Relaxed structures from a DFT study of Sn on Si's site at the Si core of the basal 30° Shockley partial in SiC (P63mc)

They can include metastable forms and reference structures, such as a clean host or a free molecule. Learned potentials proposed many of the starting structures, and made any amorphous part.

The defect in the dipole's cell (C448Si447Sn, charge +2), relaxed in r2SCAN:
896
Lattice="19.1785 -20.1684 -0.681 18.2296 20.1684 0.7312 0 0 12.3107" pbc="T T T"
C 20.704 -0.314 0.026
Si 11.869 0.266 0.048
Si 17.146 0.312 0.038
Si 20.804 -2.204 0.139
C 15.398 -0.329 0.092
C 17.27 -17.956 0.181
Si 20.838 -17.332 0.189
C 20.887 -15.442 0.244
C 20.892 -5.356 0.243
Si 19.098 -4.73 0.231
C 19.045 -2.835 0.163
C 24.388 -2.811 0.174
Si 15.49 -2.218 0.196
Si 26.146 -2.166 0.184
C 15.553 -15.43 0.278
Si 19.116 -14.807 0.254
C 19.14 -12.913 0.287
C 24.501 -12.929 0.31
Si 15.588 -12.28 0.321
Si 20.926 -12.291 0.288
C 15.592 -10.4 0.323
C 20.93 -10.399 0.3
Si 17.37 -9.769 0.3
Si 22.712 -9.769 0.32
C 17.361 -7.877 0.284
C 22.702 -7.865 0.315
Si 15.582 -7.258 0.298
Si 20.914 -7.248 0.283
C 15.562 -5.374 0.272
C 26.262 -5.329 0.341
Si 13.781 -4.753 0.312
Si 24.454 -4.713 0.272
C 13.742 -2.861 0.277
Si 10.25 -2.316 0.337
C 13.806 -12.894 0.361
C 10.257 -10.386 0.427
C 26.287 -10.408 0.38
Si 12.037 -9.767 0.375
Si 28.071 -9.777 0.446
C 12.033 -7.889 0.356
Si 10.253 -7.281 0.417
Si 26.276 -7.237 0.381
C 10.249 -5.411 0.421
C 30.019 -2.866 0.426
C 28.064 -7.859 0.469
Si 8.479 -4.782 0.495
Si 29.911 -4.737 0.498
C 8.487 -2.905 0.534
C 31.685 -5.367 0.583
Si 5 -2.221 0.647
Si 31.78 -2.201 0.646
Si 8.668 0.248 0.59
C 3.221 -2.844 0.661
C 5.073 -0.327 0.745
C 31.876 -0.294 0.815
Si 3.326 0.312 0.772
Si 35.425 0.323 0.822
Si 30.168 0.406 0.885
C 3.425 2.202 0.868
Si 7.051 2.786 0.935
Si 33.748 2.853 0.949
C 8.848 2.114 0.988
C 30.213 2.287 1.002
C 7.09 4.683 0.992
Si 5.304 5.335 0.96
Si 7.112 7.854 1.036
Si 28.487 3 1.138
Si 10.699 5.294 1.12
Si 32.026 5.391 1.062
C 10.691 7.209 1.12
C 28.49 4.844 1.162
Si 26.707 5.438 1.246
C 26.707 7.306 1.235
Si 12.473 7.849 1.203
Si 28.487 7.916 1.173
C 12.466 9.752 1.212
Si 24.925 10.406 1.229
C 24.929 12.283 1.223
Si 12.48 12.908 1.24
C 24.998 2.257 1.334
C 12.499 4.683 1.258
C 23.181 4.756 1.331
Si 16.076 5.349 1.329
Si 21.399 5.378 1.349
C 16.054 7.245 1.283
C 21.384 7.267 1.313
Si 17.827 7.877 1.305
Si 23.15 7.905 1.288
C 17.819 9.765 1.291
C 23.15 9.78 1.267
Si 14.252 10.384 1.258
Si 19.597 10.401 1.292
C 14.258 12.284 1.276
C 19.605 12.293 1.298
Si 17.83 12.914 1.304
Si 23.159 12.912 1.269
C 17.855 14.805 1.333
C 23.175 14.793 1.299
Si 16.086 15.436 1.329
Si 21.412 15.432 1.333
C 14.343 2.19 1.426
C 19.708 2.216 1.44
Si 12.524 2.785 1.355
Si 17.915 2.838 1.434
Si 23.216 2.873 1.386
C 17.867 4.726 1.363
C 16.135 17.334 1.386
Si 17.928 17.963 1.408
Si 25.065 0.361 1.47
C 18.001 19.859 1.484
C 18.063 -0.321 1.585
C 23.345 -0.299 1.553
Si 14.453 0.299 1.604
Si 19.806 0.322 1.55
C 19.931 -17.959 1.713
Si 18.171 -17.327 1.73
C 16.393 -2.845 1.735
C 21.717 -2.825 1.701
Si 18.146 -2.21 1.692
Si 23.479 -2.191 1.695
C 12.665 -0.351 1.696
C 18.215 -15.439 1.787
Si 16.451 -14.8 1.818
Si 21.794 -14.816 1.792
C 21.818 -12.917 1.824
Si 18.254 -12.288 1.831
Si 23.606 -12.299 1.847
C 18.259 -10.4 1.837
Si 20.038 -9.769 1.836
C 14.694 -7.878 1.846
C 20.029 -7.872 1.824
Si 18.246 -7.252 1.816
C 18.223 -5.364 1.782
C 23.574 -5.339 1.819
Si 16.438 -4.738 1.794
Si 21.772 -4.723 1.777
C 26.996 -2.793 1.782
Si 12.828 -2.232 1.808
C 16.47 -12.91 1.851
Si 12.927 -12.264 1.912
C 12.928 -10.392 1.905
C 23.607 -10.4 1.866
Si 14.704 -9.766 1.865
Si 25.391 -9.77 1.91
C 25.383 -7.857 1.915
Si 12.913 -7.262 1.883
Si 23.592 -7.24 1.859
C 12.894 -5.377 1.867
Si 11.113 -4.755 1.943
Si 27.144 -4.7 1.889
Si 9.364 -9.768 1.976
C 9.363 -7.896 1.962
Si 7.589 -7.272 2.022
Si 28.965 -7.226 2.025
C 7.598 -5.399 2.044
C 28.972 -5.295 2.036
C 11.068 -2.83 1.951
Si 5.839 -4.748 2.103
Si 32.587 -4.733 2.147
Si 7.666 -2.258 2.115
Sn 29.008 -2.168 2.126
C 5.877 -2.855 2.16
C 32.63 -2.826 2.209
Si 2.351 -2.208 2.21
C 7.827 -0.367 2.193
Si 34.44 -2.204 2.252
C 2.418 -0.313 2.287
Si 0.668 0.319 2.308
Si 6.026 0.287 2.274
C 34.527 -0.306 2.351
Si 32.781 0.333 2.382
Si 27.634 0.607 2.374
C 6.125 2.174 2.441
Si 4.345 2.819 2.425
C 29.307 -0.1 2.454
C 32.85 2.224 2.483
C 4.394 4.712 2.483
Si 9.781 2.725 2.618
Si 31.114 2.89 2.55
C 9.792 4.644 2.623
C 31.13 4.767 2.609
Si 8.002 5.306 2.556
C 8.008 7.219 2.581
Si 9.793 7.844 2.649
C 27.613 2.412 2.708
Si 29.377 5.437 2.69
C 29.377 7.304 2.705
C 9.787 9.752 2.674
Si 11.569 10.387 2.741
Si 25.844 2.95 2.832
C 25.823 4.808 2.806
Si 13.395 5.327 2.799
C 13.377 7.229 2.758
C 24.041 7.289 2.825
Si 15.155 7.863 2.81
Si 20.492 7.888 2.849
Si 25.815 7.914 2.781
C 15.146 9.756 2.804
C 20.487 9.772 2.83
C 25.815 9.782 2.761
Si 16.927 10.393 2.827
Si 22.261 10.407 2.811
C 11.569 12.3 2.765
C 16.935 12.29 2.839
C 22.269 12.292 2.811
Si 15.157 12.91 2.825
Si 20.496 12.916 2.837
C 11.608 2.135 2.897
C 22.361 2.231 2.947
C 15.193 4.713 2.869
C 20.529 4.737 2.901
Si 18.743 5.363 2.894
Si 24.047 5.411 2.852
C 18.722 7.255 2.852
C 15.182 14.806 2.854
C 20.518 14.802 2.866
Si 18.752 15.435 2.882
C 18.796 17.33 2.938
C 26.074 -0.242 3.043
C 17.04 2.206 2.982
Si 15.238 2.824 2.954
Si 20.573 2.851 2.964
C 15.406 -0.333 3.136
C 20.711 -0.311 3.114
Si 17.15 0.312 3.097
Si 22.451 0.34 3.07
C 19.048 -2.833 3.245
Si 20.808 -2.202 3.223
C 17.272 -17.956 3.261
Si 20.839 -17.333 3.265
C 20.888 -15.443 3.321
Si 19.117 -14.808 3.331
C 15.562 -5.374 3.347
C 20.893 -5.354 3.324
Si 19.099 -4.729 3.311
C 13.743 -2.865 3.334
C 24.41 -2.791 3.281
Si 15.49 -2.221 3.261
Si 26.177 -2.141 3.291
Si 11.792 0.255 3.296
C 15.554 -15.431 3.357
C 13.807 -12.896 3.44
C 19.14 -12.913 3.364
C 24.499 -12.926 3.387
Si 15.589 -12.281 3.398
Si 20.926 -12.291 3.365
C 15.592 -10.4 3.398
C 20.93 -10.399 3.377
Si 17.37 -9.769 3.377
Si 22.712 -9.769 3.399
C 12.033 -7.89 3.433
C 17.361 -7.878 3.36
C 22.703 -7.865 3.394
Si 15.582 -7.258 3.376
Si 20.914 -7.247 3.362
C 26.268 -5.317 3.436
Si 13.781 -4.755 3.385
Si 24.464 -4.702 3.358
C 10.257 -10.386 3.507
C 26.287 -10.407 3.458
Si 12.037 -9.768 3.451
Si 28.071 -9.776 3.522
C 28.065 -7.857 3.545
Si 10.253 -7.282 3.485
Si 26.278 -7.231 3.466
C 10.248 -5.414 3.491
Si 8.476 -4.788 3.584
Si 29.917 -4.731 3.638
C 8.475 -2.916 3.644
Si 10.229 -2.315 3.597
C 31.686 -5.366 3.667
C 3.221 -2.844 3.732
Si 5.001 -2.221 3.716
C 30.04 -2.859 3.824
Si 31.798 -2.197 3.788
C 5.082 -0.326 3.788
Si 3.33 0.312 3.829
Si 8.594 0.263 3.839
C 31.891 -0.292 3.919
Si 35.429 0.322 3.906
C 3.428 2.201 3.943
Si 30.181 0.407 3.979
Si 7.037 2.801 4.019
Si 33.75 2.852 4.029
Si 5.301 5.34 4.038
C 8.813 2.138 4.084
C 30.231 2.276 4.111
C 7.082 4.694 4.072
Si 32.027 5.39 4.142
Si 7.112 7.854 4.114
C 10.219 -0.506 4.16
Si 28.508 2.966 4.209
C 28.489 4.817 4.249
Si 10.7 5.294 4.194
C 10.691 7.209 4.196
C 12.504 4.687 4.329
Si 26.71 5.431 4.323
C 26.709 7.3 4.314
Si 12.474 7.849 4.28
Si 28.487 7.916 4.254
C 12.466 9.751 4.289
C 23.15 9.779 4.345
Si 14.252 10.384 4.336
Si 24.926 10.406 4.306
C 24.93 12.284 4.3
Si 12.48 12.908 4.319
Si 23.159 12.912 4.345
C 25.003 2.274 4.406
Si 12.537 2.795 4.426
C 17.866 4.725 4.441
C 23.183 4.758 4.408
Si 16.075 5.348 4.408
Si 21.4 5.379 4.426
C 16.053 7.244 4.361
C 21.385 7.267 4.391
Si 17.827 7.876 4.383
Si 23.151 7.904 4.366
C 17.819 9.765 4.369
Si 19.597 10.4 4.37
C 14.258 12.285 4.354
C 19.605 12.293 4.376
Si 17.83 12.914 4.383
C 17.855 14.805 4.412
C 23.175 14.794 4.371
Si 16.086 15.435 4.409
Si 21.412 15.432 4.409
Si 25.112 0.399 4.525
C 14.359 2.191 4.497
C 19.707 2.216 4.517
Si 17.913 2.837 4.512
Si 23.215 2.878 4.461
C 16.135 17.334 4.468
Si 17.928 17.963 4.487
C 23.391 -0.289 4.632
Si 19.799 0.322 4.63
C 18.003 19.859 4.567
C 18.047 -0.319 4.665
Si 14.537 0.298 4.666
C 19.935 -17.96 4.791
Si 18.174 -17.327 4.809
C 16.383 -2.841 4.814
C 21.728 -2.818 4.783
Si 18.14 -2.208 4.77
Si 23.492 -2.184 4.783
C 12.848 -0.366 4.752
C 18.217 -15.439 4.865
Si 16.453 -14.8 4.896
Si 21.791 -14.812 4.87
C 16.471 -12.909 4.929
C 21.816 -12.915 4.902
Si 18.254 -12.287 4.908
Si 23.606 -12.299 4.925
C 18.258 -10.4 4.915
C 23.608 -10.4 4.944
Si 14.708 -9.772 4.943
Si 20.038 -9.769 4.914
C 14.704 -7.892 4.924
C 20.027 -7.872 4.902
Si 18.243 -7.252 4.894
Si 23.593 -7.239 4.936
C 12.927 -5.417 4.944
C 18.22 -5.363 4.86
C 23.577 -5.337 4.898
Si 16.433 -4.736 4.872
Si 21.776 -4.72 4.856
C 27.205 -2.737 4.891
Si 12.873 -2.259 4.882
Si 12.927 -12.266 4.991
C 12.927 -10.394 4.983
Si 25.391 -9.771 4.988
C 9.365 -7.888 5.04
C 25.384 -7.857 4.995
Si 12.93 -7.282 4.96
Si 11.153 -4.835 5.018
Si 27.187 -4.683 4.974
C 11.168 -3.007 5.02
Si 9.365 -9.764 5.054
Si 7.588 -7.274 5.101
Si 28.964 -7.244 5.107
C 7.59 -5.404 5.124
C 28.97 -5.338 5.125
Si 5.83 -4.754 5.181
Si 32.595 -4.731 5.23
C 5.844 -2.869 5.24
Si 7.603 -2.25 5.197
Si 29.048 -2.189 5.232
C 32.666 -2.829 5.312
Si 2.359 -2.209 5.288
Si 34.455 -2.204 5.343
C 7.615 -0.357 5.293
C 2.438 -0.313 5.364
C 29.19 -0.272 5.443
C 34.531 -0.306 5.437
Si 0.679 0.318 5.387
Si 5.93 0.303 5.365
Si 32.789 0.336 5.463
C 6.101 2.188 5.521
Si 4.335 2.831 5.505
C 32.856 2.225 5.568
Si 31.123 2.893 5.636
C 4.388 4.719 5.561
Si 8.003 5.306 5.632
Si 27.624 0.543 5.745
Si 9.8 2.739 5.685
C 9.798 4.651 5.7
C 31.132 4.766 5.693
C 8.008 7.219 5.659
Si 9.793 7.843 5.726
C 27.604 2.34 5.776
Si 29.377 5.428 5.769
C 13.375 7.228 5.837
C 29.376 7.296 5.784
C 9.787 9.752 5.752
C 25.817 9.782 5.838
Si 11.571 10.385 5.819
C 11.57 12.295 5.843
C 10.245 -0.514 5.899
Si 25.829 2.94 5.918
C 15.191 4.713 5.95
C 25.828 4.795 5.885
Si 13.393 5.324 5.88
Si 24.047 5.407 5.93
C 18.723 7.256 5.929
C 24.044 7.285 5.903
Si 15.154 7.863 5.888
Si 20.492 7.888 5.926
Si 25.817 7.912 5.858
C 15.145 9.757 5.882
C 20.487 9.772 5.908
Si 16.927 10.392 5.905
Si 22.262 10.407 5.888
C 16.934 12.289 5.917
C 22.27 12.293 5.888
Si 15.157 12.91 5.903
Si 20.497 12.917 5.915
C 15.185 14.804 5.934
C 20.52 14.803 5.944
C 11.639 2.154 5.956
C 22.363 2.233 6.022
Si 15.234 2.823 6.034
Si 20.572 2.852 6.04
C 20.53 4.737 5.977
Si 18.743 5.363 5.971
Si 18.754 15.436 5.96
C 18.801 17.331 6.016
Si 22.462 0.344 6.143
C 17.037 2.207 6.063
C 15.396 -0.329 6.246
C 20.72 -0.309 6.184
C 26.069 -0.263 6.162
Si 11.868 0.266 6.203
Si 17.144 0.313 6.193
C 17.274 -17.955 6.341
Si 20.839 -17.332 6.344
C 19.05 -2.832 6.32
C 24.447 -2.793 6.348
Si 20.811 -2.2 6.299
C 15.555 -15.43 6.436
C 20.888 -15.442 6.399
Si 19.118 -14.807 6.409
C 19.141 -12.913 6.442
Si 20.927 -12.291 6.443
C 17.36 -7.878 6.439
Si 20.914 -7.247 6.439
C 15.561 -5.374 6.428
C 20.893 -5.353 6.4
Si 19.1 -4.729 6.387
Si 24.472 -4.705 6.434
C 13.741 -2.861 6.432
Si 15.489 -2.218 6.351
Si 26.233 -2.172 6.377
C 13.808 -12.897 6.519
C 24.501 -12.93 6.465
Si 15.589 -12.281 6.477
C 15.592 -10.4 6.478
C 20.931 -10.399 6.455
C 26.287 -10.41 6.535
Si 12.036 -9.768 6.53
Si 17.369 -9.769 6.455
Si 22.712 -9.768 6.476
C 12.032 -7.89 6.511
C 22.702 -7.864 6.471
Si 15.581 -7.258 6.453
Si 26.281 -7.229 6.542
C 26.278 -5.308 6.508
Si 13.78 -4.753 6.467
Si 10.25 -2.316 6.492
C 10.256 -10.388 6.583
Si 28.07 -9.78 6.601
C 28.064 -7.866 6.626
Si 10.253 -7.281 6.572
C 10.249 -5.411 6.576
Si 8.479 -4.782 6.65
C 31.672 -5.349 6.743
Si 29.893 -4.714 6.691
C 8.487 -2.905 6.689
Si 8.667 0.248 6.745
C 3.222 -2.844 6.816
C 29.934 -2.798 6.768
Si 5.001 -2.221 6.802
Si 31.759 -2.199 6.837
C 5.074 -0.327 6.9
Si 3.328 0.312 6.927
C 31.85 -0.295 6.976
Si 35.43 0.324 6.986
Si 30.135 0.381 7.035
C 3.426 2.202 7.024
C 8.848 2.114 7.143
Si 7.051 2.786 7.09
Si 33.753 2.853 7.11
C 7.09 4.683 7.147
Si 5.304 5.335 7.115
C 30.212 2.252 7.173
Si 32.028 5.389 7.223
Si 7.112 7.853 7.192
Si 28.502 2.949 7.304
C 28.479 4.798 7.322
Si 10.698 5.293 7.275
C 10.691 7.209 7.275
Si 28.486 7.913 7.33
C 12.499 4.683 7.413
Si 26.705 5.426 7.405
C 16.054 7.246 7.439
C 26.709 7.296 7.392
Si 12.473 7.849 7.359
Si 23.152 7.902 7.443
C 12.465 9.751 7.367
C 17.819 9.765 7.447
C 23.15 9.778 7.422
Si 14.249 10.386 7.414
Si 19.597 10.401 7.448
Si 24.925 10.405 7.384
C 14.253 12.29 7.432
C 24.929 12.282 7.378
Si 12.473 12.916 7.396
Si 23.159 12.912 7.424
C 24.998 2.268 7.49
Si 12.524 2.785 7.51
Si 23.208 2.878 7.542
C 17.867 4.727 7.518
C 23.183 4.757 7.486
Si 16.076 5.35 7.485
Si 21.398 5.379 7.504
C 21.385 7.267 7.468
Si 17.827 7.877 7.461
C 19.605 12.293 7.453
Si 17.83 12.914 7.46
C 17.857 14.804 7.49
C 23.175 14.793 7.454
Si 16.089 15.435 7.488
Si 21.413 15.432 7.489
Si 25.091 0.393 7.64
C 14.342 2.19 7.581
C 19.707 2.217 7.593
Si 17.914 2.839 7.588
C 16.145 17.333 7.552
Si 17.934 17.963 7.568
C 18.005 19.859 7.645
C 18.061 -0.321 7.737
C 23.379 -0.294 7.708
Si 19.804 0.323 7.701
Si 18.144 -2.21 7.845
Si 14.451 0.299 7.759
C 19.933 -17.958 7.869
Si 18.175 -17.325 7.887
C 18.218 -15.437 7.943
Si 21.795 -14.816 7.948
C 18.222 -5.364 7.936
Si 16.437 -4.738 7.949
Si 21.777 -4.722 7.932
C 16.391 -2.845 7.889
C 21.734 -2.82 7.855
Si 23.503 -2.189 7.855
C 12.664 -0.351 7.851
Si 16.454 -14.799 7.974
C 16.472 -12.909 8.006
C 21.818 -12.917 7.979
Si 18.255 -12.287 7.986
Si 23.606 -12.299 8.002
C 18.259 -10.4 7.992
C 23.608 -10.4 8.02
Si 14.703 -9.767 8.02
Si 20.038 -9.769 7.991
C 14.693 -7.879 8.001
C 20.028 -7.873 7.978
Si 12.912 -7.262 8.038
Si 18.245 -7.252 7.971
Si 23.593 -7.24 8.012
C 12.893 -5.377 8.022
C 23.579 -5.337 7.972
C 27.19 -2.743 7.983
Si 12.827 -2.232 7.963
Si 12.926 -12.267 8.066
C 12.926 -10.394 8.06
Si 9.363 -9.768 8.13
Si 25.391 -9.771 8.064
C 9.362 -7.896 8.117
C 25.384 -7.855 8.07
Si 11.113 -4.755 8.099
Si 27.183 -4.685 8.058
C 11.067 -2.83 8.106
Si 7.589 -7.272 8.177
Si 28.964 -7.241 8.181
C 7.598 -5.399 8.199
C 28.97 -5.327 8.194
Si 5.84 -4.748 8.258
Si 32.586 -4.727 8.305
C 5.877 -2.855 8.316
Si 7.666 -2.258 8.271
Si 29.018 -2.186 8.272
C 7.827 -0.367 8.349
C 32.636 -2.824 8.369
Si 2.355 -2.208 8.366
Si 34.442 -2.204 8.411
C 2.421 -0.313 8.444
Si 6.027 0.287 8.429
C 29.151 -0.27 8.514
C 34.512 -0.305 8.507
Si 0.672 0.32 8.465
Si 32.762 0.336 8.537
C 6.126 2.174 8.596
C 32.846 2.223 8.642
Si 4.346 2.819 8.58
C 4.395 4.712 8.638
Si 31.11 2.879 8.715
Si 8.002 5.305 8.711
C 8.008 7.217 8.736
Si 9.781 2.725 8.773
C 9.792 4.644 8.778
C 31.127 4.757 8.764
Si 29.373 5.421 8.848
Si 9.793 7.842 8.804
C 9.787 9.749 8.83
Si 27.603 0.543 8.914
C 27.592 2.337 8.867
C 13.377 7.229 8.913
C 29.375 7.292 8.856
Si 25.815 7.911 8.936
C 25.815 9.779 8.915
Si 11.57 10.385 8.896
C 11.569 12.297 8.92
Si 25.819 2.938 9.009
C 15.192 4.713 9.024
C 25.825 4.794 8.966
Si 13.395 5.327 8.954
Si 18.742 5.363 9.049
Si 24.045 5.407 9.01
C 18.722 7.256 9.007
C 24.043 7.285 8.981
Si 15.154 7.865 8.965
Si 20.492 7.888 9.004
C 15.145 9.759 8.959
C 20.487 9.772 8.985
Si 16.926 10.394 8.983
Si 22.261 10.406 8.966
C 16.933 12.291 8.994
C 22.269 12.292 8.966
Si 15.155 12.912 8.981
Si 20.497 12.916 8.993
C 15.179 14.808 9.01
C 20.52 14.802 9.022
Si 18.755 15.435 9.038
C 11.608 2.135 9.052
C 17.039 2.206 9.137
C 22.356 2.232 9.099
Si 15.238 2.824 9.109
Si 20.569 2.852 9.118
C 20.528 4.737 9.055
C 18.803 17.329 9.094
C 26.036 -0.268 9.235
Si 17.148 0.312 9.25
Si 22.442 0.34 9.221
C 15.405 -0.334 9.29
C 20.703 -0.312 9.256
C 17.271 -17.954 9.414
Si 20.84 -17.332 9.42
C 19.046 -2.834 9.396
C 24.437 -2.797 9.428
Si 15.489 -2.221 9.416
Si 20.805 -2.202 9.372
C 15.554 -15.429 9.51
C 20.889 -15.442 9.476
Si 19.118 -14.807 9.487
C 19.141 -12.913 9.52
C 24.499 -12.927 9.543
Si 20.926 -12.291 9.52
C 20.93 -10.4 9.532
Si 17.37 -9.769 9.532
C 17.361 -7.878 9.515
C 22.701 -7.867 9.546
Si 15.581 -7.258 9.531
Si 20.914 -7.249 9.515
C 15.562 -5.374 9.502
C 20.891 -5.356 9.475
Si 13.781 -4.755 9.54
Si 19.098 -4.73 9.464
Si 24.468 -4.708 9.512
C 13.742 -2.866 9.489
Si 26.22 -2.17 9.463
Si 11.793 0.255 9.452
C 13.808 -12.895 9.592
Si 15.589 -12.28 9.552
C 15.592 -10.4 9.553
C 26.286 -10.411 9.612
Si 12.037 -9.768 9.606
Si 22.712 -9.77 9.553
C 12.033 -7.889 9.588
Si 10.253 -7.282 9.64
Si 26.279 -7.231 9.618
C 10.248 -5.414 9.647
C 26.274 -5.313 9.586
C 10.256 -10.386 9.659
Si 28.069 -9.781 9.677
C 28.062 -7.867 9.699
Si 8.476 -4.788 9.739
C 31.669 -5.347 9.819
Si 29.889 -4.71 9.76
C 8.475 -2.916 9.8
C 29.922 -2.791 9.797
Si 10.229 -2.315 9.753
C 3.223 -2.844 9.888
Si 5.003 -2.221 9.872
Si 31.749 -2.197 9.906
C 5.084 -0.326 9.944
Si 3.332 0.312 9.985
Si 8.595 0.262 9.995
C 31.83 -0.292 10.054
Si 35.426 0.325 10.057
C 3.429 2.202 10.098
Si 30.103 0.382 10.154
C 8.813 2.138 10.239
Si 7.037 2.801 10.175
Si 33.75 2.854 10.184
C 7.082 4.693 10.227
Si 5.301 5.34 10.194
C 10.22 -0.506 10.316
C 30.199 2.257 10.252
Si 10.7 5.293 10.349
Si 32.027 5.391 10.295
Si 7.111 7.852 10.269
Si 28.48 2.953 10.405
C 28.48 4.807 10.398
C 10.691 7.209 10.352
Si 12.474 7.848 10.436
Si 28.486 7.915 10.405
C 12.466 9.75 10.444
C 12.504 4.687 10.484
Si 26.705 5.429 10.485
C 16.053 7.244 10.516
C 21.384 7.267 10.546
C 26.708 7.299 10.469
Si 17.827 7.877 10.538
Si 23.15 7.904 10.521
C 17.819 9.765 10.524
C 23.15 9.779 10.5
Si 14.249 10.387 10.491
Si 19.597 10.4 10.525
Si 24.925 10.406 10.461
C 14.253 12.291 10.509
C 19.605 12.293 10.531
C 24.93 12.284 10.455
Si 12.472 12.917 10.474
Si 17.83 12.914 10.538
Si 23.159 12.912 10.5
C 23.176 14.793 10.527
C 24.986 2.26 10.568
Si 12.537 2.795 10.582
Si 23.207 2.875 10.62
C 17.865 4.725 10.596
C 23.18 4.757 10.564
Si 16.075 5.348 10.563
Si 21.398 5.379 10.582
C 17.856 14.804 10.566
Si 16.088 15.436 10.563
Si 21.413 15.432 10.564
C 16.144 17.334 10.618
Si 17.933 17.963 10.64
Si 25.062 0.373 10.72
C 14.359 2.191 10.653
C 19.705 2.215 10.672
Si 17.912 2.837 10.667
C 18.001 19.86 10.72
C 18.044 -0.32 10.817
C 23.342 -0.296 10.768
Si 14.537 0.298 10.821
Si 19.794 0.321 10.78
C 19.934 -17.96 10.945
C 21.715 -2.825 10.926
Si 18.138 -2.21 10.923
Si 23.473 -2.188 10.922
C 12.849 -0.366 10.908
Si 18.174 -17.327 10.963
C 18.216 -15.438 11.02
Si 21.791 -14.813 11.026
Si 18.244 -7.252 11.049
C 18.22 -5.363 11.014
C 23.571 -5.345 11.045
Si 16.433 -4.736 11.027
Si 21.771 -4.725 11.007
C 16.381 -2.842 10.968
Si 12.873 -2.26 11.038
Si 16.452 -14.799 11.051
C 16.47 -12.908 11.084
C 21.816 -12.915 11.058
Si 12.927 -12.263 11.143
Si 18.254 -12.287 11.064
Si 23.605 -12.299 11.08
C 12.928 -10.391 11.138
C 18.258 -10.4 11.07
C 23.607 -10.401 11.099
Si 14.708 -9.771 11.098
Si 20.037 -9.769 11.069
Si 25.39 -9.773 11.141
C 14.705 -7.891 11.079
C 20.027 -7.872 11.056
C 25.381 -7.862 11.144
Si 12.93 -7.282 11.116
Si 23.591 -7.244 11.088
C 12.927 -5.416 11.1
Si 27.181 -4.687 11.134
C 27.184 -2.746 11.059
Si 9.365 -9.764 11.208
C 9.365 -7.888 11.195
Si 11.153 -4.835 11.173
C 11.168 -3.007 11.175
Si 7.588 -7.274 11.256
Si 28.962 -7.245 11.253
C 7.591 -5.404 11.28
C 28.967 -5.34 11.26
Si 5.83 -4.754 11.337
Si 29.025 -2.168 11.322
Si 32.592 -4.73 11.378
C 5.845 -2.869 11.396
C 32.66 -2.826 11.425
Si 2.359 -2.208 11.443
Si 7.603 -2.25 11.353
C 7.616 -0.357 11.449
Si 34.45 -2.203 11.477
C 2.438 -0.313 11.519
Si 0.678 0.318 11.54
Si 5.93 0.303 11.521
C 29.144 -0.259 11.646
C 34.519 -0.304 11.576
Si 32.772 0.339 11.607
C 6.101 2.188 11.677
C 32.847 2.227 11.713
Si 4.335 2.831 11.661
C 4.388 4.719 11.717
Si 9.8 2.738 11.841
Si 31.112 2.896 11.783
C 31.13 4.771 11.835
Si 8.003 5.306 11.788
C 8.008 7.218 11.814
C 27.585 2.374 11.94
C 9.798 4.651 11.855
Si 29.377 5.438 11.918
C 29.377 7.304 11.931
Si 9.793 7.843 11.882
C 9.787 9.751 11.908
C 25.82 4.802 12.042
Si 13.393 5.324 12.035
C 13.375 7.227 11.992
Si 15.154 7.863 12.042
Si 25.814 7.915 12.013
C 15.145 9.757 12.036
C 25.816 9.784 11.992
Si 11.57 10.385 11.973
Si 22.262 10.407 12.043
C 11.569 12.295 11.997
C 22.27 12.294 12.043
C 10.245 -0.515 12.054
C 11.639 2.154 12.112
Si 25.828 2.941 12.073
C 15.191 4.712 12.105
C 20.528 4.737 12.133
Si 18.743 5.363 12.127
Si 24.045 5.41 12.087
C 18.722 7.256 12.084
C 24.041 7.288 12.058
Si 20.492 7.888 12.082
C 20.487 9.772 12.063
Si 16.926 10.393 12.06
C 16.934 12.29 12.071
Si 15.157 12.91 12.058
Si 20.497 12.917 12.07
C 15.184 14.805 12.085
C 20.52 14.803 12.099
Si 18.754 15.436 12.115
C 25.935 -0.291 12.24
C 17.038 2.206 12.219
C 22.358 2.23 12.179
Si 15.235 2.823 12.189
Si 20.571 2.851 12.196
C 18.801 17.332 12.171
Si 22.442 0.337 12.295
Si 27.574 0.553 12.3
